Relaxed surfaces of CoNi (I41/amd)

Miller indices refer to the conventional cell with roughly a = 3.5 Å, c = 6.9 Å. A slab's termination, or an adsorbate's site, needn't be the most stable one. Unless it was free, the lattice is the bulk crystal's, which may come from another functional.

A (112) slab (12 Co and 12 Ni atoms, net moment 31 μB), relaxed in r2SCAN:
24
Lattice="4.1941 0 0 0 5.0334 0 0 0 24.0863" pbc="T T F"
Ni 1.497 0.004 7.037
Ni 3.594 1.255 7.037
Co 1.496 2.502 7.064
Co 3.593 3.79 7.064
Co 0.012 0.002 9.012
Co 2.109 1.257 9.012
Ni 0.005 2.518 9.02
Ni 2.102 3.774 9.02
Ni 2.679 0.001 11.036
Ni 0.582 1.257 11.036
Co 2.673 2.515 11.038
Co 0.576 3.777 11.038
Co 3.282 1.26 13.048
Co 1.185 5.032 13.048
Ni 1.179 2.518 13.051
Ni 3.276 3.774 13.051
Ni 3.853 0.001 15.066
Ni 1.756 1.257 15.066
Co 3.846 2.518 15.074
Co 1.749 3.773 15.074
Co 0.265 1.273 17.022
Ni 2.361 2.52 17.049
Ni 0.264 3.771 17.049
Co 2.362 5.018 17.022

A (001) slab (8 Co and 8 Ni atoms, net moment 20.7 μB), relaxed in r2SCAN:
16
Lattice="3.5591 0 0 0 3.5591 0 0 0 25.763" pbc="T T F"
Co 0 1.78 7.027
Ni 1.78 0 7.052
Ni 0 0 8.666
Co 1.78 1.78 8.684
Co 1.78 0 10.372
Ni 0 1.78 10.369
Co 0 0 12.04
Ni 1.78 1.78 12.044
Ni 1.78 0 13.719
Co 0 1.78 13.723
Ni 0 0 15.394
Co 1.78 1.78 15.391
Co 1.78 0 17.079
Ni 0 1.78 17.097
Co 0 0 18.736
Ni 1.78 1.78 18.711

A (111) slab (18 Co and 18 Ni atoms, net moment 47.1 μB), relaxed in r2SCAN:
36
Lattice="5.0334 0 0 -2.5167 7.1667 0 0 0 24.0347" pbc="T T F"
Co 2.494 7.13 7.133
Ni -0.03 7.15 7.128
Ni -1.262 5.163 7.635
Co 1.244 5.169 7.669
Ni 0.006 3.136 8.18
Co 2.531 3.154 8.208
Co 1.254 1.175 8.761
Ni 3.774 1.158 8.762
Co -0.001 6.295 9.37
Ni 2.519 6.284 9.382
Co -1.257 4.254 9.935
Ni 1.257 4.252 9.94
Co -0.005 2.253 10.546
Ni 2.518 2.259 10.555
Ni 1.26 0.247 11.136
Co 3.776 0.243 11.128
Ni -0.002 5.394 11.717
Co 2.52 5.391 11.714
Co 1.255 3.395 12.32
Ni 3.777 3.392 12.318
Ni -0.002 1.372 12.899
Co 2.516 1.376 12.907
Co -1.253 6.533 13.488
Ni 1.257 6.527 13.48
Co -0.001 4.531 14.099
Ni 2.518 4.534 14.095
Ni 1.256 2.502 14.653
Co 3.776 2.491 14.664
Co 0.004 0.444 15.274
Ni 2.518 0.461 15.272
Co 1.244 5.632 15.827
Ni -1.264 5.65 15.854
Ni 0.004 3.623 16.399
Co 2.531 3.617 16.365
Ni 3.805 1.635 16.907
Co 1.281 1.655 16.902

A (213) slab (18 Co and 18 Ni atoms, net moment 47 μB), relaxed in r2SCAN:
36
Lattice="4.1941 0 0 1.5101 7.8139 0 0 0 25.3675" pbc="T T F"
Co 2.083 1.314 7.173
Ni 4.169 2.496 7.399
Ni 2.071 3.666 7.702
Co 4.173 4.844 8.044
Co 2.078 6.075 8.347
Ni 4.166 7.272 8.605
Ni 0.56 0.668 8.895
Co 2.713 1.902 9.293
Co 4.794 3.135 9.617
Ni 2.69 4.354 9.94
Ni 4.787 5.56 10.26
Co 2.684 6.781 10.559
Co 3.274 0.173 10.891
Ni 1.172 1.385 11.209
Ni 3.27 2.609 11.551
Co 1.173 3.825 11.887
Co 3.272 5.047 12.211
Ni 5.371 6.259 12.53
Ni 3.268 7.472 12.838
Co 3.857 0.871 13.157
Co 1.762 2.092 13.48
Ni 3.859 3.309 13.816
Ni 1.763 4.532 14.159
Co 3.855 5.745 14.476
Co 1.761 6.95 14.809
Ni 2.342 0.357 15.107
Ni 4.438 1.564 15.428
Co 2.334 2.783 15.751
Co 4.416 4.015 16.074
Ni 2.374 5.249 16.473
Ni 4.473 6.459 16.763
Co 2.367 7.656 17.02
Co 2.956 1.074 17.323
Ni 0.863 2.252 17.665
Ni 2.96 3.422 17.969
Co 5.046 4.604 18.194
